Relaxed structures from a DFT study of an O vacancy near the interface of amorphous HfO2 on amorphous SiO2

They can include metastable forms and reference structures, such as a clean host or a free molecule. Learned potentials proposed many of the starting structures, and made any amorphous part.

A reaction's end (HHf40O149Si35, charge +1), relaxed in r2SCAN:
225
Lattice="11 0 0 0 11 0 0 0 24.3671" pbc="T T T"
O 7.044 3.686 0.107
Hf 8.021 7.355 0.146
Si 7.982 2.353 0.183
Hf 3.311 10.8 0.181
O 1.213 3.277 0.565
O 0.777 8.775 0.567
O 7.007 1.245 0.922
Hf 4.305 7.636 0.865
O 9.311 2.776 1.055
Hf 10.59 4.615 1.138
O 1.651 0.3 1.245
O 6.226 8.033 1.189
O 9.008 8.707 1.396
Hf 10.829 10.448 1.429
O 8.714 5.832 1.483
Hf 7.252 10.084 1.471
O 3.993 0.91 1.835
O 3.434 9.295 1.849
O 8.986 0.135 2.009
Hf 2.242 2.119 2.066
O 0.655 5.857 2.271
O 3.452 6.714 2.449
O 4.152 3.389 2.514
Hf 5.65 1.96 2.686
O 0.145 1.352 2.897
O 5.826 10.798 2.919
O 7.374 3.015 2.965
O 0.195 9.128 3.004
Hf 9.227 1.88 3.11
O 9.817 4.116 3.212
Hf 7.907 4.971 3.207
Hf 1.629 7.627 3.205
O 7.521 9.128 3.3
O 1.495 3.439 3.411
Hf 9.323 8.281 3.399
Hf 3.728 10.455 3.478
O 5.99 5.507 3.633
Hf 4.02 5.104 3.666
O 2.546 1.007 3.901
Hf 0.389 4.976 4.325
O 8.352 6.662 4.333
O 8.165 0.6 4.375
O 10.92 7.092 4.39
O 2.759 8.753 4.447
O 5.359 1.693 4.62
O 2.197 5.972 4.573
Hf 6.669 10.101 4.846
Hf 1.127 1.961 4.993
O 10.008 2.319 5.165
O 4.679 10.176 5.209
O 3.889 3.885 5.311
O 9.278 9.094 5.302
O 7.658 4.417 5.448
O 6.156 8.17 5.455
O 4.487 6.287 5.565
O 0.294 0.149 5.688
Hf 6.555 6.218 5.702
O 1.283 3.868 5.824
O 10.192 5.29 6.03
Hf 9.208 0.322 6.074
Hf 4.129 8.363 6.117
Hf 9.844 7.3 6.199
Hf 4.466 2.202 6.33
O 2.441 1.631 6.605
Hf 9.1 3.607 6.576
Hf 2.762 5.147 6.577
O 7.305 10.635 6.7
O 8.076 6.791 7.064
O 0.469 8.024 7.131
O 8.395 1.819 7.157
Hf 0.83 10.067 7.239
O 3.156 7.018 7.436
O 2.782 9.703 7.351
O 4.9 0.556 7.531
O 5.939 2.882 7.583
O 9.809 10.297 7.769
O 3.441 3.682 7.929
O 5.093 8.735 7.89
O 0.019 3.042 8.016
O 1.272 5.496 8.051
O 5.851 5.77 8.054
Hf 6.785 0.966 8.22
Hf 1.844 2.239 8.485
O 8.815 4.228 8.503
O 0.896 0.46 8.692
Hf 1.692 7.406 8.791
Hf 7.817 6.034 8.942
Hf 4.032 10.325 8.93
Hf 5.137 4.004 9.218
Hf 10.841 4.619 9.25
O 9.799 6.476 9.317
Hf 4.927 7.361 9.332
O 3.338 1.259 9.496
O 8.457 1.114 9.649
O 0.449 8.934 9.586
O 6.115 10.433 9.595
O 3.212 8.471 9.673
Hf 10.107 10.796 9.736
O 6.959 7.586 9.824
O 3.819 5.773 9.906
O 5.99 2.194 10.04
O 6.889 4.629 10.185
O 1.417 3.522 10.284
Hf 8.011 2.922 10.545
O 1.104 6.279 10.523
O 9.083 9.255 10.66
O 9.878 3.677 10.913
Hf 10.461 7.684 10.928
O 4.017 3.626 10.995
Hf 7.077 9.347 10.983
O 10.862 0.875 11.168
O 5.154 8.313 11.314
O 3.905 10.569 11.263
Hf 4.227 1.656 11.356
Hf 2.615 5.051 11.417
Hf 0.318 2.587 11.903
O 9.066 6.658 12.002
Si 4.208 9.301 12.207
O 7.378 10.884 12.17
O 2.429 1.868 12.368
O 7.865 2.45 12.422
O 0.402 8.022 12.611
O 5.441 1.557 12.904
Si 7.008 1.201 13.001
O 1.06 4.342 12.969
O 3.499 5.907 12.979
O 7.316 8.232 13.039
O 2.996 8.701 13.095
Si 8.48 7.116 13.406
O 5.256 9.754 13.408
O 0.392 1.904 13.809
Si 1.922 1.437 13.875
Si 6.165 8.657 14.147
O 2.084 10.878 14.135
Si 0.139 7.681 14.156
O 9.672 4.164 14.275
O 7.77 5.936 14.255
Si 0.273 4.593 14.403
Si 4.303 6.052 14.351
O 5.364 7.3 14.429
O 9.532 7.892 14.381
Si 2.436 9.365 14.478
O 7.43 0.944 14.567
O 5.055 4.624 14.62
O 0.448 6.176 14.616
O 2.875 2.194 14.942
O 1.112 8.634 15.032
Si 8.46 4.789 15.169
O 6.987 9.386 15.364
O 3.587 9.347 15.64
O 3.415 6.307 15.712
Si 7.598 10.856 15.701
O 0.75 3.923 15.802
O 7.242 3.865 15.788
Si 5.632 4.006 15.994
Si 3.415 2.054 16.443
O 5.014 2.511 16.387
O 9.22 5.431 16.438
O 9.026 10.93 16.418
H 6.015 1.267 16.724
O 0.223 1.49 16.848
O 6.491 0.39 16.908
O 3.333 0.557 17.007
Si 0.847 2.997 17.113
Si 3.665 9.975 17.135
O 5.059 4.928 17.22
Si 4.102 6.259 17.18
O 2.454 2.921 17.412
Si 9.931 0.75 17.512
O 5.146 7.484 17.453
Si 8.915 5.826 17.962
O 7.584 6.709 17.987
O 2.615 9.17 18.051
Si 5.735 10.362 18.116
O 9.037 1.932 18.201
O 2.998 6.497 18.34
O 0.078 3.543 18.443
O 6.778 9.164 18.389
O 10.152 6.675 18.521
Si 6.379 7.585 18.51
O 10.357 10.705 18.666
O 8.645 4.484 18.819
Si 9.6 3.209 19.059
Si 2.619 7.915 19.084
O 5.756 0.338 19.389
O 1.18 7.779 19.727
Si 10.654 7.326 19.904
O 5.969 7.154 20.014
Si 9.782 10.271 20.128
O 3.698 8.34 20.225
O 9.801 8.663 20.248
O 8.248 10.763 20.258
Si 6.857 0.503 20.584
O 9.562 2.885 20.652
O 7.087 2.077 20.767
O 10.498 6.219 21.078
Si 4.784 7.495 21.092
O 10.691 10.977 21.255
Si 8.247 2.832 21.614
O 4.006 6.186 21.617
O 6.207 10.872 21.904
O 7.71 4.301 21.994
O 5.434 8.396 22.281
O 0.913 1.908 22.601
O 1.008 7.533 22.632
Si 0.33 0.379 22.679
O 2.542 4.128 22.738
Si 10.652 6.59 22.66
O 5.15 4.17 22.762
Si 3.843 5.126 22.858
O 1.636 10.32 22.918
O 8.459 2.017 23.014
Si 6.123 9.696 22.988
O 9.386 7.436 23.126
Si 6.644 4.609 23.19
Si 1.94 2.816 23.488
Si 1.547 8.731 23.543
O 6.738 6.144 23.586
O 10.764 5.331 23.681
O 3.154 8.684 23.81
O 7.509 9.36 23.751
O 10.39 0.096 23.929
O 3.093 1.803 24.018
O 3.847 5.983 24.216
O 5.258 10.261 24.252

A reaction's end (HHf40O149Si35, charge +1), relaxed in r2SCAN:
225
Lattice="11 0 0 0 11 0 0 0 24.3671" pbc="T T T"
O 7.038 3.687 0.11
Hf 8.021 7.352 0.144
Si 7.977 2.353 0.182
Hf 3.305 10.793 0.184
O 1.205 3.264 0.571
O 0.762 8.768 0.55
O 7.001 1.242 0.916
Hf 4.306 7.635 0.871
O 9.307 2.775 1.052
Hf 10.588 4.616 1.134
O 1.643 0.289 1.241
O 6.227 8.027 1.199
O 9.007 8.706 1.393
Hf 10.82 10.437 1.419
O 8.718 5.826 1.476
Hf 7.248 10.08 1.469
O 3.986 0.903 1.836
O 3.422 9.287 1.854
O 8.983 0.134 2.003
Hf 2.231 2.107 2.071
O 0.658 5.852 2.268
O 4.153 3.383 2.514
O 3.457 6.715 2.457
Hf 5.648 1.957 2.684
O 0.148 1.352 2.89
O 5.825 10.794 2.917
O 7.374 3.01 2.963
O 0.197 9.123 2.997
Hf 9.231 1.877 3.106
O 9.819 4.113 3.208
Hf 7.907 4.966 3.203
Hf 1.635 7.625 3.209
O 7.526 9.13 3.3
O 1.499 3.433 3.415
Hf 9.325 8.278 3.398
Hf 3.727 10.451 3.481
O 5.992 5.503 3.628
Hf 4.023 5.099 3.665
O 2.543 0.999 3.904
Hf 0.392 4.973 4.323
O 8.354 6.659 4.326
O 8.17 0.598 4.373
O 10.923 7.09 4.388
O 2.758 8.753 4.453
O 5.36 1.69 4.619
O 2.2 5.969 4.573
Hf 6.672 10.102 4.845
Hf 1.13 1.961 4.999
O 10.013 2.318 5.162
O 4.681 10.174 5.209
O 3.892 3.882 5.311
O 9.284 9.091 5.299
O 7.66 4.415 5.441
O 6.161 8.169 5.45
O 4.493 6.284 5.563
O 0.298 0.148 5.687
Hf 6.561 6.218 5.699
O 1.286 3.868 5.825
O 10.195 5.289 6.025
Hf 9.213 0.32 6.073
Hf 4.135 8.361 6.117
Hf 9.851 7.3 6.198
Hf 4.472 2.202 6.331
O 2.447 1.631 6.607
Hf 9.101 3.606 6.571
Hf 2.766 5.146 6.576
O 7.309 10.633 6.698
O 8.081 6.791 7.06
O 0.475 8.025 7.129
O 8.401 1.818 7.155
Hf 0.837 10.067 7.238
O 3.161 7.017 7.432
O 2.788 9.7 7.353
O 4.904 0.556 7.53
O 5.944 2.882 7.583
O 9.815 10.295 7.768
O 3.446 3.682 7.93
O 5.101 8.732 7.886
O 0.026 3.04 8.016
O 1.276 5.499 8.048
O 5.858 5.77 8.055
Hf 6.79 0.964 8.219
Hf 1.851 2.239 8.488
O 8.825 4.237 8.491
O 0.901 0.46 8.689
Hf 1.702 7.41 8.787
Hf 7.826 6.035 8.941
Hf 4.041 10.326 8.932
Hf 5.143 4.005 9.217
Hf 10.845 4.622 9.242
O 9.808 6.482 9.319
Hf 4.941 7.364 9.332
O 3.342 1.258 9.499
O 8.462 1.113 9.647
O 0.462 8.938 9.585
O 6.121 10.431 9.585
O 3.223 8.47 9.672
Hf 10.114 10.798 9.734
O 6.971 7.589 9.82
O 3.83 5.773 9.904
O 5.99 2.193 10.042
O 6.897 4.627 10.182
O 1.419 3.528 10.285
O 1.117 6.283 10.52
Hf 8.004 2.914 10.556
O 9.101 9.256 10.667
O 9.874 3.683 10.905
Hf 10.481 7.685 10.933
O 4.018 3.627 11
Hf 7.093 9.354 10.983
O 10.874 0.881 11.162
O 5.167 8.315 11.312
O 3.919 10.572 11.264
Hf 4.237 1.658 11.362
Hf 2.627 5.061 11.414
Hf 0.308 2.601 11.888
O 9.095 6.65 12.002
O 7.375 10.902 12.146
Si 4.237 9.309 12.21
O 2.426 1.854 12.375
O 7.863 2.455 12.429
O 0.433 8.007 12.621
O 5.446 1.563 12.908
Si 7.016 1.198 13.023
O 1.061 4.338 12.975
O 3.509 5.933 12.968
O 7.34 8.234 13.014
O 3.017 8.725 13.1
Si 8.498 7.12 13.398
O 5.287 9.763 13.401
O 0.363 1.911 13.8
Si 1.883 1.425 13.86
Si 6.212 8.678 14.145
O 7.767 5.949 14.242
Si 0.161 7.665 14.164
O 2.022 10.873 14.162
O 9.659 4.176 14.276
Si 4.318 6.086 14.338
Si 0.259 4.586 14.4
O 5.38 7.33 14.426
O 9.556 7.881 14.38
Si 2.442 9.371 14.475
O 7.451 0.928 14.563
O 5.049 4.653 14.622
O 0.463 6.161 14.638
O 2.824 2.169 14.955
O 1.151 8.601 15.05
Si 8.444 4.804 15.166
O 7.051 9.383 15.341
O 3.617 9.429 15.625
O 3.41 6.352 15.689
O 0.717 3.892 15.803
O 7.229 3.89 15.79
Si 7.616 10.882 15.753
Si 5.624 4.029 16
O 9.142 10.962 16.323
Si 3.411 2.17 16.426
O 4.953 2.576 16.388
O 9.199 5.452 16.437
O 6.664 0.325 16.986
O 0.351 1.443 16.966
O 3.114 0.574 17.083
Si 0.833 3.03 17.143
O 5.058 4.987 17.212
Si 4.077 6.294 17.165
Si 3.79 9.907 17.152
H 2.153 0.572 17.31
O 2.447 2.971 17.436
Si 9.95 0.729 17.5
O 5.08 7.556 17.463
Si 8.85 5.835 17.956
O 7.492 6.68 17.969
O 2.665 9.194 18.054
Si 5.88 10.447 18.08
O 9.082 1.941 18.159
O 2.956 6.511 18.317
O 0.061 3.586 18.455
O 10.062 6.709 18.529
Si 6.321 7.582 18.536
O 6.738 9.138 18.509
O 10.331 10.678 18.668
O 8.609 4.481 18.805
Si 9.576 3.219 19.05
Si 2.589 7.919 19.083
O 5.723 0.34 19.412
O 1.118 7.829 19.656
Si 10.606 7.348 19.9
O 5.889 7.083 20.013
Si 9.751 10.28 20.141
O 3.637 8.319 20.253
O 9.755 8.674 20.285
O 8.233 10.808 20.271
Si 6.822 0.521 20.596
O 9.534 2.884 20.638
O 7.05 2.097 20.785
O 10.502 6.225 21.065
Si 4.74 7.479 21.105
O 10.69 10.984 21.245
Si 8.227 2.838 21.614
O 3.958 6.184 21.65
O 6.195 10.883 21.926
O 7.707 4.312 22.003
O 5.422 8.396 22.265
O 0.908 1.904 22.599
O 1.008 7.535 22.612
Si 0.326 0.375 22.675
Si 10.656 6.585 22.651
O 2.533 4.119 22.753
O 5.143 4.172 22.768
Si 3.829 5.117 22.883
O 1.633 10.316 22.91
O 8.454 2.023 23.011
Si 6.113 9.688 22.987
O 9.385 7.421 23.123
Si 6.636 4.613 23.197
Si 1.932 2.804 23.496
Si 1.544 8.727 23.534
O 6.723 6.148 23.593
O 10.777 5.328 23.673
O 7.501 9.347 23.745
O 3.148 8.676 23.811
O 10.383 0.089 23.92
O 3.088 1.791 24.016
O 3.843 5.968 24.244
O 5.252 10.238 24.263

A reaction's end (HHf40O149Si35, charge +1), relaxed in r2SCAN:
225
Lattice="11 0 0 0 11 0 0 0 24.3671" pbc="T T T"
O 7.028 3.66 0.088
Si 7.984 2.342 0.179
Hf 8.016 7.341 0.156
Hf 3.314 10.777 0.195
O 1.188 3.255 0.578
O 0.805 8.745 0.608
O 7.012 1.228 0.902
Hf 4.303 7.599 0.875
O 9.307 2.769 1.05
Hf 10.578 4.609 1.144
O 1.643 0.286 1.248
O 6.218 8.052 1.169
O 9.007 8.698 1.393
Hf 10.828 10.435 1.438
O 8.703 5.823 1.489
Hf 7.261 10.086 1.47
O 3.99 0.903 1.839
O 3.484 9.301 1.832
O 8.987 0.131 2.006
Hf 2.233 2.104 2.076
O 0.65 5.847 2.271
O 4.144 3.383 2.516
O 3.44 6.715 2.463
Hf 5.643 1.959 2.691
O 0.141 1.337 2.895
O 5.837 10.803 2.916
O 7.372 3.005 2.957
O 0.181 9.129 3.019
Hf 9.23 1.875 3.117
O 9.813 4.106 3.21
Hf 7.899 4.961 3.227
Hf 1.611 7.618 3.212
O 7.516 9.121 3.294
O 1.49 3.426 3.419
Hf 9.313 8.273 3.408
Hf 3.733 10.45 3.482
O 5.983 5.5 3.628
Hf 4.013 5.098 3.671
O 2.54 0.995 3.905
Hf 0.386 4.963 4.332
O 8.346 6.658 4.337
O 8.172 0.594 4.375
O 10.911 7.083 4.389
O 2.762 8.754 4.429
O 5.351 1.697 4.619
O 2.187 5.97 4.577
Hf 6.676 10.095 4.85
Hf 1.129 1.952 5.008
O 10.012 2.318 5.166
O 4.686 10.176 5.208
O 3.884 3.884 5.311
O 9.265 9.088 5.305
O 7.66 4.414 5.443
O 6.156 8.164 5.455
O 4.484 6.285 5.563
O 0.295 0.144 5.705
Hf 6.551 6.215 5.719
O 1.283 3.865 5.829
O 10.191 5.288 6.031
Hf 9.21 0.318 6.082
Hf 4.128 8.366 6.119
Hf 9.845 7.297 6.208
Hf 4.465 2.208 6.338
O 2.443 1.637 6.613
Hf 9.102 3.605 6.586
Hf 2.76 5.148 6.581
O 7.301 10.64 6.7
O 8.075 6.794 7.066
O 0.476 8.022 7.121
O 8.397 1.819 7.158
O 2.783 9.71 7.348
Hf 0.828 10.064 7.265
O 3.157 7.021 7.429
O 4.899 0.563 7.53
O 5.942 2.89 7.582
O 9.801 10.301 7.777
O 3.446 3.686 7.93
O 5.094 8.738 7.884
O 0.014 3.049 8.015
O 1.278 5.495 8.049
O 5.861 5.777 8.048
Hf 6.782 0.978 8.225
Hf 1.845 2.25 8.497
O 8.814 4.24 8.501
O 0.888 0.477 8.7
Hf 1.7 7.407 8.787
Hf 4.035 10.334 8.936
Hf 7.825 6.045 8.95
Hf 5.14 4.014 9.223
Hf 10.839 4.627 9.249
O 9.815 6.495 9.286
Hf 4.934 7.372 9.336
O 3.337 1.266 9.5
O 0.464 8.95 9.559
O 6.111 10.445 9.587
O 8.457 1.133 9.652
O 3.216 8.478 9.666
Hf 10.1 10.827 9.742
O 6.966 7.602 9.817
O 3.827 5.782 9.902
O 5.99 2.207 10.04
O 6.89 4.643 10.191
O 1.416 3.533 10.282
O 1.111 6.29 10.518
Hf 8 2.93 10.571
O 9.094 9.271 10.652
O 9.873 3.691 10.912
Hf 10.476 7.705 10.909
O 4.018 3.638 10.998
Hf 7.085 9.365 10.981
O 10.864 0.891 11.178
O 5.156 8.328 11.305
O 3.907 10.579 11.268
Hf 4.222 1.665 11.372
Hf 2.622 5.066 11.427
Hf 0.314 2.608 11.907
O 9.085 6.653 11.952
Si 4.223 9.314 12.214
O 7.38 10.907 12.15
O 2.425 1.889 12.378
O 7.862 2.46 12.442
O 0.411 8.044 12.593
O 5.444 1.564 12.903
Si 7.012 1.201 13.028
O 1.069 4.364 12.963
O 3.506 5.932 12.981
O 7.329 8.23 12.979
O 3.011 8.716 13.102
Si 8.486 7.109 13.352
O 5.284 9.763 13.4
O 0.381 1.939 13.813
Si 1.906 1.451 13.881
Si 0.142 7.696 14.136
Si 6.214 8.67 14.125
O 2.043 10.885 14.103
O 7.76 5.927 14.18
O 9.688 4.199 14.293
Si 4.33 6.081 14.346
O 9.531 7.876 14.341
Si 0.288 4.619 14.403
O 5.395 7.323 14.412
Si 2.424 9.387 14.469
O 7.435 0.919 14.572
O 5.067 4.651 14.611
O 0.476 6.2 14.605
O 2.855 2.177 14.963
O 1.103 8.651 15.023
Si 8.446 4.822 15.146
O 7.073 9.355 15.321
O 3.568 9.401 15.637
O 3.466 6.359 15.721
Si 7.638 10.851 15.733
O 7.255 3.88 15.761
O 0.769 3.966 15.807
Si 5.645 4.016 15.983
O 9.149 10.941 16.317
O 4.98 2.588 16.398
O 9.143 5.546 16.41
Si 3.438 2.087 16.454
O 0.279 1.523 16.834
O 6.688 0.227 16.999
O 3.348 0.601 17.076
Si 0.878 3.032 17.11
Si 3.679 10.02 17.127
O 5.143 4.988 17.213
Si 4.17 6.298 17.179
O 2.475 2.964 17.425
Si 9.984 0.753 17.451
O 5.222 7.515 17.495
Si 8.925 5.862 17.964
Si 5.812 10.321 17.986
O 2.672 9.2 18.08
O 9.078 1.916 18.178
O 7.668 6.836 18.155
O 3.059 6.523 18.339
O 0.088 3.568 18.436
O 10.232 6.619 18.505
O 10.427 10.709 18.614
Si 6.36 7.56 18.662
O 8.637 4.481 18.76
O 6.613 9.171 18.783
H 5.661 1.408 19.018
Si 9.606 3.215 19.017
Si 2.662 7.928 19.09
O 5.811 0.495 19.317
O 1.222 7.772 19.729
Si 10.699 7.303 19.883
O 5.9 6.967 20.091
Si 9.877 10.256 20.069
O 9.838 8.651 20.185
O 8.345 10.795 20.206
O 3.722 8.338 20.256
Si 6.979 0.472 20.613
O 9.545 2.902 20.62
O 7.087 2.051 20.803
O 10.509 6.217 21.072
Si 4.737 7.432 21.142
O 10.757 10.938 21.231
Si 8.266 2.853 21.616
O 3.887 6.175 21.671
O 6.211 10.709 21.759
O 7.691 4.305 21.985
O 5.424 8.313 22.327
O 0.9 1.871 22.616
O 0.987 7.529 22.649
Si 0.344 0.334 22.683
O 5.133 4.167 22.736
Si 10.635 6.58 22.658
O 2.513 4.091 22.755
Si 3.804 5.091 22.892
O 1.656 10.289 22.944
O 8.479 2.021 23.003
Si 6.117 9.639 22.967
O 9.357 7.417 23.11
Si 6.623 4.601 23.189
Si 1.916 2.784 23.51
O 6.72 6.126 23.612
Si 1.555 8.699 23.572
O 10.745 5.322 23.68
O 7.505 9.354 23.738
O 3.161 8.636 23.822
O 10.383 0.03 23.91
O 3.081 1.788 24.036
O 5.247 10.316 24.155
O 3.841 5.917 24.266

A reaction's end (HHf40O149Si35, charge +1), relaxed in r2SCAN:
225
Lattice="11 0 0 0 11 0 0 0 24.3671" pbc="T T T"
O 7.037 3.694 0.088
Si 7.978 2.363 0.181
Hf 8.028 7.348 0.164
Hf 3.301 10.789 0.195
O 1.213 3.266 0.57
O 0.772 8.765 0.564
O 7 1.25 0.911
Hf 4.311 7.635 0.885
O 9.304 2.784 1.058
Hf 10.592 4.612 1.147
O 1.64 0.294 1.242
O 6.234 8.016 1.214
O 9.014 8.711 1.407
Hf 10.817 10.438 1.42
O 8.717 5.822 1.483
Hf 7.251 10.083 1.483
O 3.983 0.904 1.843
O 3.417 9.289 1.863
O 8.982 0.143 2.001
Hf 2.23 2.111 2.076
O 0.655 5.86 2.277
O 4.15 3.386 2.515
O 3.451 6.717 2.461
Hf 5.646 1.961 2.685
O 0.146 1.359 2.891
O 5.825 10.799 2.921
O 7.371 3.014 2.962
O 0.198 9.135 3.005
Hf 9.23 1.883 3.111
O 9.818 4.116 3.218
Hf 7.905 4.969 3.214
Hf 1.632 7.633 3.212
O 7.528 9.138 3.311
O 1.495 3.441 3.415
Hf 9.328 8.287 3.414
Hf 3.724 10.457 3.489
O 5.989 5.508 3.63
Hf 4.021 5.102 3.667
O 2.539 1.005 3.908
Hf 0.391 4.981 4.33
O 8.353 6.666 4.33
O 8.171 0.603 4.376
O 10.924 7.098 4.398
O 2.757 8.758 4.458
O 5.36 1.695 4.62
O 2.199 5.976 4.577
Hf 6.668 10.111 4.853
Hf 1.128 1.968 5.003
O 10.01 2.322 5.167
O 4.678 10.184 5.216
O 3.891 3.889 5.311
O 9.286 9.097 5.313
O 7.658 4.421 5.441
O 6.157 8.177 5.453
O 4.489 6.292 5.564
O 0.296 0.155 5.691
Hf 6.557 6.226 5.703
O 1.288 3.874 5.826
O 10.193 5.294 6.032
Hf 9.211 0.327 6.079
Hf 4.132 8.37 6.121
Hf 9.852 7.304 6.212
Hf 4.47 2.21 6.333
O 2.445 1.639 6.608
Hf 9.098 3.612 6.574
Hf 2.769 5.156 6.577
O 7.307 10.643 6.704
O 8.075 6.799 7.06
O 0.481 8.033 7.131
O 8.399 1.825 7.16
Hf 0.835 10.075 7.243
O 3.174 7.023 7.445
O 2.786 9.71 7.354
O 4.901 0.568 7.532
O 5.943 2.893 7.581
O 9.814 10.307 7.775
O 3.446 3.69 7.929
O 5.099 8.751 7.887
O 0.021 3.048 8.01
O 1.278 5.507 8.038
O 5.858 5.778 8.049
Hf 6.786 0.979 8.224
Hf 1.849 2.25 8.488
O 8.818 4.243 8.492
O 0.903 0.471 8.694
Hf 1.702 7.417 8.789
Hf 7.821 6.043 8.942
Hf 4.036 10.339 8.934
Hf 5.139 4.013 9.222
Hf 10.844 4.632 9.233
O 9.812 6.498 9.284
Hf 4.933 7.372 9.323
O 3.341 1.274 9.501
O 0.46 8.946 9.586
O 6.115 10.45 9.588
O 8.461 1.123 9.654
O 3.218 8.482 9.672
Hf 10.116 10.815 9.741
O 6.966 7.604 9.807
O 3.827 5.783 9.904
O 5.991 2.207 10.04
O 6.891 4.641 10.185
O 1.417 3.537 10.275
O 1.107 6.286 10.508
Hf 8.001 2.927 10.557
O 9.098 9.27 10.662
O 9.87 3.701 10.9
Hf 10.463 7.688 10.911
O 4.015 3.639 11.001
Hf 7.089 9.363 10.971
O 10.879 0.896 11.168
O 5.164 8.329 11.297
O 3.902 10.582 11.261
Hf 4.216 1.67 11.374
Hf 2.62 5.071 11.419
Hf 0.306 2.624 11.886
O 9.053 6.647 11.948
Si 4.218 9.308 12.192
O 7.366 10.889 12.168
O 2.425 1.887 12.393
O 7.867 2.449 12.426
O 0.406 7.963 12.61
O 5.444 1.569 12.901
Si 7.01 1.202 13.021
O 1.068 4.359 12.958
O 3.5 5.944 12.97
O 7.308 8.22 12.988
O 2.993 8.687 13.051
Si 8.458 7.089 13.354
O 5.248 9.76 13.404
O 0.356 1.968 13.803
Si 1.851 1.398 13.857
O 1.837 10.808 13.948
Si 0.109 7.618 14.148
Si 6.194 8.679 14.123
O 7.754 5.906 14.197
O 9.668 4.15 14.267
Si 4.314 6.091 14.339
O 9.508 7.845 14.346
Si 0.27 4.553 14.401
O 5.371 7.339 14.434
Si 2.321 9.359 14.365
O 7.436 0.94 14.57
O 5.058 4.667 14.599
O 0.436 6.134 14.644
O 2.825 1.944 15.013
O 1.082 8.577 15.021
Si 8.447 4.785 15.144
O 7.041 9.381 15.316
O 3.447 9.496 15.564
O 3.425 6.364 15.701
Si 7.616 10.867 15.726
O 0.763 3.877 15.792
O 7.235 3.879 15.768
Si 5.624 4.017 15.97
O 4.967 2.579 16.325
O 9.117 10.922 16.334
O 9.205 5.448 16.41
Si 3.46 2.042 16.479
O 0.287 1.438 16.872
O 6.646 0.284 16.981
Si 0.873 2.964 17.111
Si 3.428 10.011 17.061
O 3.467 0.582 17.213
O 5.079 4.968 17.198
Si 4.111 6.276 17.167
O 2.473 2.914 17.416
Si 9.962 0.705 17.483
O 5.136 7.512 17.497
H 4.843 9.718 17.66
Si 8.895 5.783 17.946
O 7.524 6.602 18.004
O 2.539 9.153 18.043
O 9.081 1.881 18.199
Si 6.135 10.421 18.194
O 2.981 6.489 18.314
O 0.099 3.519 18.433
O 10.098 6.668 18.531
O 6.885 9.058 18.532
Si 6.366 7.51 18.561
O 10.34 10.645 18.651
O 8.659 4.429 18.787
Si 9.624 3.169 19.045
Si 2.589 7.878 19.083
O 5.796 0.277 19.478
O 1.151 7.742 19.718
Si 10.619 7.304 19.912
O 5.923 7.072 20.05
Si 9.796 10.257 20.135
O 3.679 8.334 20.195
O 9.791 8.65 20.276
O 8.269 10.779 20.309
O 9.585 2.877 20.647
Si 6.891 0.526 20.676
O 7.102 2.104 20.787
O 10.481 6.201 21.09
Si 4.747 7.499 21.102
O 10.733 10.968 21.235
Si 8.278 2.858 21.618
O 3.938 6.227 21.662
O 7.743 4.328 21.994
O 6.236 10.933 22.004
O 5.421 8.443 22.243
O 0.924 1.899 22.602
O 1.009 7.525 22.626
Si 0.346 0.369 22.674
O 5.163 4.203 22.719
Si 10.652 6.581 22.669
O 2.551 4.123 22.76
Si 3.841 5.132 22.879
O 1.65 10.308 22.922
O 8.48 2.037 23.015
Si 6.119 9.696 23.017
O 9.393 7.433 23.144
Si 6.654 4.63 23.173
Si 1.946 2.806 23.498
Si 1.55 8.716 23.545
O 6.74 6.165 23.573
O 10.772 5.323 23.688
O 3.155 8.664 23.819
O 7.505 9.342 23.765
O 10.392 0.079 23.91
O 3.099 1.79 24.019
O 3.874 5.963 24.252
O 5.251 10.222 24.294
